Relaxed structures: Fm-3m InTe(100) on F-43m BeS(100)

5 cells of InTe(100) on 8 of BeS(100), with [031] along [001]; the film is strained by −0.7% and −0.7% in the plane and +0.7% along its normal. The learned potential PET-MAD placed the film on the substrate, for up to three pairs of terminations. DFT then relaxed up to 6 Å on each side of the interface, with the rest of the substrate held and the rest of the film rigid, and the same atoms of each slab alone.

The interface (64 Be, 20 In, 64 S and 20 Te atoms), relaxed in r2SCAN+rVV10:
168
Lattice="6.8798 6.8798 0 -6.8798 6.8798 0 0 0 43.2" pbc="T T F"
Be 0 0.002 6.557
Be -3.44 3.442 6.557
Be 3.44 3.442 6.557
Be 0 6.881 6.557
S -0.003 1.859 6.721
S 0 5.022 6.722
S -3.442 5.299 6.721
S 3.437 5.299 6.721
S -3.44 8.462 6.722
S 3.44 8.462 6.722
S -0.003 8.739 6.721
S 0 11.902 6.722
Be 1.719 1.719 7.973
Be -1.721 5.159 7.973
Be 1.721 5.157 7.975
Be 5.159 5.159 7.973
Be -1.719 8.596 7.975
Be 1.719 8.598 7.973
Be 5.16 8.596 7.975
Be 1.721 12.036 7.975
S -1.726 3.438 9.198
S 1.725 3.439 9.199
S -5.165 6.878 9.198
S -1.714 6.878 9.199
S 1.714 6.878 9.198
S 5.165 6.878 9.199
S -1.726 10.318 9.198
S 1.725 10.318 9.199
Be 0 0 10.416
Be -3.44 3.44 10.416
Be 0 3.44 10.408
Be 3.439 3.44 10.416
Be -3.439 6.88 10.408
Be 0 6.88 10.416
Be 3.44 6.88 10.408
Be 0 10.32 10.408
S 0 1.72 11.611
S -3.44 5.16 11.611
S 0 5.16 11.611
S 3.44 5.16 11.611
S -3.44 8.6 11.611
S 0 8.6 11.611
S 3.44 8.6 11.611
S 0 12.04 11.611
Be -1.72 1.72 12.828
Be 1.72 1.72 12.828
Be -5.16 5.16 12.828
Be -1.72 5.16 12.828
Be 1.72 5.16 12.828
Be 5.16 5.16 12.828
Be -1.72 8.6 12.828
Be 1.72 8.6 12.828
S -1.72 3.44 14.044
S 1.72 3.44 14.044
S -5.16 6.88 14.044
S -1.72 6.88 14.044
S 1.72 6.88 14.044
S 5.16 6.88 14.044
S -1.72 10.32 14.044
S 1.72 10.32 14.044
Be 0 0 15.26
Be -3.44 3.44 15.26
Be 0 3.44 15.26
Be 3.44 3.44 15.26
Be -3.44 6.88 15.26
Be 0 6.88 15.26
Be 3.44 6.88 15.26
Be 0 10.32 15.26
S 0 1.72 16.476
S -3.44 5.16 16.476
S 0 5.16 16.476
S 3.44 5.16 16.476
S -3.44 8.6 16.476
S 0 8.6 16.476
S 3.44 8.6 16.476
S 0 12.04 16.476
Be -1.72 1.72 17.692
Be 1.72 1.72 17.692
Be -5.16 5.16 17.692
Be -1.72 5.16 17.692
Be 1.72 5.16 17.692
Be 5.16 5.16 17.692
Be -1.72 8.6 17.692
Be 1.72 8.6 17.692
S -1.72 3.44 18.908
S 1.72 3.44 18.908
S -5.16 6.88 18.908
S -1.72 6.88 18.908
S 1.72 6.88 18.908
S 5.16 6.88 18.908
S -1.72 10.32 18.908
S 1.72 10.32 18.908
Be -3.443 3.449 20.106
Be 0.004 3.456 20.121
Be 3.44 6.849 20.113
Be -6.876 6.879 20.113
Be -3.445 6.908 20.124
Be 0.002 6.886 20.122
Be -3.441 10.311 20.133
Be 0.001 10.297 20.125
S 0.027 1.719 21.333
S -3.449 5.185 21.308
S 0.007 5.176 21.327
S -0.006 8.586 21.347
S 3.434 8.583 21.284
S -0.003 12.036 21.328
S 3.435 5.136 21.358
S -3.437 8.614 21.376
Be -1.734 1.753 22.444
Be -1.723 5.253 22.518
Be 1.74 8.519 22.525
Be -1.707 11.933 22.545
Be 1.722 12.006 22.505
Be 1.73 1.795 22.593
Be 1.692 5.157 22.6
Be -1.707 8.595 22.631
S -1.789 3.469 23.616
S 5.134 6.902 23.692
S 1.791 10.28 23.69
S -5.13 6.865 23.802
S -1.671 6.877 23.831
S 1.657 6.873 23.802
S 1.746 3.459 23.887
S -1.749 10.313 23.873
Be -0.086 3.359 24.564
Be 3.393 6.548 24.609
Be 0.063 10.456 24.601
Be -3.369 6.859 24.824
In 6.797 6.908 25.615
In -3.389 4.171 25.741
Te -0.626 2.557 26.845
Te 3.849 5.721 26.829
Te 0.52 11.319 26.898
Te -3.749 8.024 27.027
Te 0.227 6.858 27.188
In 2.68 8.464 27.162
In 1.929 3.719 27.343
In -1.275 9.164 27.566
In 0.253 6.722 30.114
Te 1.723 3.995 30.246
In 4.391 5.519 30.205
Te -6.64 6.834 30.238
Te 2.991 8.263 30.168
In -1.077 2.641 30.303
Te -2.439 5.309 30.265
In -3.862 7.951 30.29
In 1.603 10.972 30.269
Te -1.211 9.498 30.4
Te -1.075 2.599 33.401
Te 4.429 5.351 33.401
Te 0.301 6.727 33.401
Te -3.827 8.103 33.401
Te 1.677 10.855 33.401
In 1.677 3.972 33.595
In -2.451 5.348 33.595
In -6.579 6.724 33.595
In 3.053 8.1 33.595
In -1.075 9.476 33.595
In -1.084 2.595 36.414
In 4.42 5.347 36.414
In 0.292 6.723 36.414
In -3.836 8.099 36.414
In 1.668 10.851 36.414
Te 1.671 3.974 36.718
Te -2.457 5.351 36.718
Te -6.585 6.726 36.718
Te 3.047 8.102 36.718
Te -1.081 9.478 36.718

The strained slab of Fm-3m InTe(100) alone (20 In and 20 Te atoms), relaxed in r2SCAN+rVV10:
40
Lattice="6.8798 6.8798 0 -6.8798 6.8798 0 0 0 23.04" pbc="T T F"
Te -1.1 2.632 6.672
Te 4.4 5.382 6.675
Te 0.279 6.76 6.674
Te -3.854 8.136 6.674
Te 1.655 10.889 6.674
In 1.65 4.005 7.021
In -2.474 5.385 7.016
In -6.607 6.759 7.017
In 3.028 8.136 7.016
In -1.1 9.511 7.016
In -1.095 2.632 9.783
In 4.407 5.381 9.78
In 0.281 6.757 9.781
In -3.849 8.134 9.78
In 1.656 10.885 9.781
Te 1.658 4.007 9.988
Te -2.472 5.384 9.986
Te -6.601 6.757 9.987
Te 3.034 8.134 9.986
Te -1.096 9.508 9.987
Te -1.098 2.634 13.062
Te 4.406 5.386 13.062
Te 0.278 6.762 13.062
Te -3.85 8.138 13.062
Te 1.654 10.89 13.062
In 1.654 4.007 13.256
In -2.474 5.383 13.256
In -6.602 6.759 13.256
In 3.03 8.135 13.256
In -1.098 9.511 13.256
In -1.107 2.631 16.076
In 4.397 5.382 16.076
In 0.269 6.758 16.076
In -3.859 8.134 16.076
In 1.645 10.886 16.076
Te 1.648 4.01 16.38
Te -2.48 5.386 16.38
Te -6.608 6.761 16.38
Te 3.024 8.137 16.38
Te -1.104 9.513 16.38

The interface (64 Be, 20 In, 64 S and 20 Te atoms), relaxed in r2SCAN+rVV10:
168
Lattice="6.8798 6.8798 0 -6.8798 6.8798 0 0 0 46.08" pbc="T T F"
S -0.003 5.164 6.909
S -3.443 8.604 6.909
S 3.437 8.604 6.909
S -0.003 12.043 6.909
Be -1.294 5.158 8.333
Be 1.286 5.158 8.334
Be -4.734 8.598 8.333
Be -2.154 8.598 8.334
Be 2.146 8.598 8.333
Be 4.726 8.598 8.334
Be -1.294 12.038 8.333
Be 1.286 12.038 8.334
S -1.725 3.438 9.427
S 1.719 3.438 9.426
S -5.164 6.878 9.427
S -1.72 6.878 9.426
S 1.715 6.878 9.427
S 5.159 6.878 9.426
S -1.725 10.318 9.427
S 1.719 10.318 9.426
Be -0.002 3.416 10.648
Be -3.442 6.855 10.648
Be 3.438 6.855 10.648
Be -0.002 10.295 10.648
Be -0.003 0.022 10.653
Be -3.442 3.462 10.653
Be 3.437 3.462 10.653
Be -0.003 6.902 10.653
S 0 5.157 11.845
S -3.44 8.597 11.845
S 3.44 8.597 11.845
S 0 12.036 11.845
S 0 1.721 11.868
S -3.44 5.16 11.868
S 3.44 5.161 11.868
S 0 8.6 11.868
Be -1.72 1.72 13.065
Be 1.72 1.72 13.065
Be -5.16 5.16 13.065
Be -1.72 5.16 13.065
Be 1.72 5.16 13.065
Be 5.16 5.16 13.065
Be -1.72 8.6 13.065
Be 1.72 8.6 13.065
S -1.72 3.44 14.282
S 1.72 3.44 14.282
S -5.16 6.88 14.282
S -1.72 6.88 14.282
S 1.72 6.88 14.282
S 5.16 6.88 14.282
S -1.72 10.32 14.282
S 1.72 10.32 14.282
Be 0 0 15.498
Be -3.44 3.44 15.498
Be 0 3.44 15.498
Be 3.44 3.44 15.498
Be -3.44 6.88 15.498
Be 0 6.88 15.498
Be 3.44 6.88 15.498
Be 0 10.32 15.498
S 0 1.72 16.714
S -3.44 5.16 16.714
S 0 5.16 16.714
S 3.44 5.16 16.714
S -3.44 8.6 16.714
S 0 8.6 16.714
S 3.44 8.6 16.714
S 0 12.04 16.714
Be -1.72 1.72 17.93
Be 1.72 1.72 17.93
Be -5.16 5.16 17.93
Be -1.72 5.16 17.93
Be 1.72 5.16 17.93
Be 5.16 5.16 17.93
Be -1.72 8.6 17.93
Be 1.72 8.6 17.93
S -1.72 3.44 19.146
S 1.72 3.44 19.146
S -5.16 6.88 19.146
S -1.72 6.88 19.146
S 1.72 6.88 19.146
S 5.16 6.88 19.146
S -1.72 10.32 19.146
S 1.72 10.32 19.146
Be 0 0 20.363
Be -3.44 3.44 20.363
Be 0 3.44 20.363
Be 3.44 3.44 20.363
Be -3.44 6.88 20.363
Be 0 6.88 20.363
Be 3.44 6.88 20.363
Be 0 10.32 20.363
S -0.016 1.73 21.584
S -3.437 5.163 21.587
S -0.007 5.159 21.58
S 3.427 5.154 21.588
S -3.447 8.603 21.572
S 0.002 8.595 21.584
S 3.434 8.602 21.572
S -0.008 12.039 21.558
Be 1.717 1.754 22.785
Be 1.689 5.147 22.815
Be -1.705 5.161 22.815
Be -1.736 8.592 22.783
Be 1.736 8.585 22.797
Be 5.127 8.618 22.804
Be -1.708 12.031 22.775
Be 1.692 12.05 22.765
S -5.188 6.903 23.977
S -1.706 6.894 24.045
S 1.718 6.869 24.039
S 5.141 6.872 23.99
S -1.717 10.302 24.003
S 1.703 10.333 23.994
S 1.676 3.435 24.059
S -1.738 3.454 24.062
Be -3.471 6.525 25.039
Be -0.034 0.423 25.077
Be 3.433 3.839 25.075
Be -3.484 3.895 25.082
Be 3.446 6.426 25.114
Be 0.002 9.9 25.108
Be 0.026 7.205 25.222
Be -0.044 3.172 25.316
S -0.098 1.649 26.55
S 3.508 5.106 26.521
S -3.611 5.247 26.502
S 0.103 8.629 26.56
In -0.988 5.053 27.654
Te -0.328 11.824 29.324
Te -1.821 7.506 29.406
Te -2.974 3.441 29.466
Te 2.397 6.346 29.602
In 0.985 9.033 29.611
Te 1.044 2.191 29.694
In -3.119 10.45 29.711
In -4.569 6.362 29.797
In 5.121 7.624 29.802
In -1.697 7.577 32.432
In -0.347 11.774 32.447
In -3.041 3.522 32.474
In 2.337 6.263 32.507
In 1.037 2.2 32.582
Te 1.017 9.036 32.749
Te -4.474 6.255 32.791
Te 5.158 7.641 32.807
Te -3.084 10.407 32.792
Te -0.324 4.872 32.965
Te 1.039 2.149 35.881
Te -3.089 3.525 35.881
Te 2.415 6.277 35.881
Te -1.713 7.653 35.881
Te -0.337 11.781 35.881
In -0.337 4.898 36.076
In -4.465 6.274 36.076
In 5.167 7.65 36.076
In 1.039 9.026 36.076
In -3.089 10.402 36.076
In 1.03 2.146 38.895
In -3.098 3.521 38.895
In 2.406 6.273 38.895
In -1.722 7.649 38.895
In -0.346 11.777 38.895
Te -0.343 4.901 39.199
Te -4.471 6.277 39.199
Te 5.161 7.652 39.199
Te 1.033 9.028 39.199
Te -3.095 10.404 39.199
